Relaxed crystal structures

Hf2SiAsTe2 (P-4m2), relaxed in r2SCAN+rVV10:
{"group": "P-4m2", "cell": {"a": 3.71, "c": 9.997}, "sites": [["Hf", "2g", 0, 0.5, 0.204], ["Si", "1a", 0, 0, 0], ["As", "1b", 0.5, 0.5, 0], ["Te", "2g", 0, 0.5, 0.6586]]}

Hf2SiPTe2 (P-4m2), relaxed in r2SCAN+rVV10:
{"group": "P-4m2", "cell": {"a": 3.645, "c": 10.049}, "sites": [["Hf", "2g", 0, 0.5, 0.1993], ["Si", "1a", 0, 0, 0], ["P", "1b", 0.5, 0.5, 0], ["Te", "2g", 0, 0.5, 0.6598]]}
